Relaxed structures from a DFT study of one Bi atom on free-standing graphene with a divacancy whose 4 rim atoms are replaced by N

They can include metastable forms and reference structures, such as a clean host or a free molecule. Learned potentials proposed many of the starting structures, and made any amorphous part.

A slab (BiC66N4), relaxed in r2SCAN+rVV10:
71
Lattice="14.7285 0 0 -7.3642 12.7552 0 0 0 14" pbc="T T F"
C 4.298 6.022 6.236
C 3.064 6.734 6.228
C 3.083 3.929 6.29
C 5.537 3.901 6.326
C 1.859 4.635 6.281
C 4.313 4.614 6.268
C 6.765 4.597 6.345
C 1.837 6.044 6.25
C 6.754 6.008 6.318
C 0.607 6.747 6.293
C 5.524 6.712 6.264
C 3.048 8.141 6.253
C 5.502 8.12 6.283
C 0.596 8.159 6.315
C 4.279 8.827 6.281
C 1.824 8.855 6.3
C 4.309 1.796 6.423
C 6.768 1.77 6.432
C 3.091 2.525 6.385
C 5.538 2.484 6.388
C 8.006 2.47 6.449
C 0.639 3.94 6.37
C 7.998 3.885 6.415
C -0.602 4.63 6.396
C 9.228 4.586 6.437
C -3.066 6.021 6.426
C -0.62 6.039 6.351
C 9.215 6.009 6.412
C -1.854 6.747 6.393
C 7.981 6.717 6.371
C 10.428 6.735 6.429
C 7.963 8.125 6.404
C -1.867 8.17 6.411
C 6.722 8.816 6.372
C -0.638 8.871 6.383
C 4.271 10.231 6.373
C -0.645 10.286 6.423
C 1.824 10.272 6.366
C 0.594 10.986 6.412
C 3.052 10.96 6.408
C 0.616 12.399 6.449
C 9.224 0.344 6.481
C 4.274 0.378 6.496
C 6.745 0.356 6.454
C 1.881 1.837 6.505
C 9.244 1.759 6.502
C 10.491 2.446 6.544
C 0.649 2.549 6.501
C -1.812 3.891 6.479
C 10.463 3.869 6.49
C 11.678 4.594 6.462
C -4.317 8.161 6.456
C -3.102 8.887 6.471
C 9.173 8.864 6.477
C 6.713 10.207 6.494
C -3.129 10.309 6.527
C 5.481 10.919 6.496
C -1.883 10.997 6.483
C -1.863 12.412 6.477
C 3.087 12.378 6.492
C 11.708 0.286 6.601
C 11.745 1.722 6.618
C 12.97 2.472 6.598
C -5.609 10.284 6.59
C -4.383 11.033 6.608
C -4.347 12.469 6.6
N 1.87 0.475 6.665
N -0.526 1.858 6.664
N 7.888 10.898 6.655
N 5.492 12.281 6.659
Bi 7.362 12.753 7.772
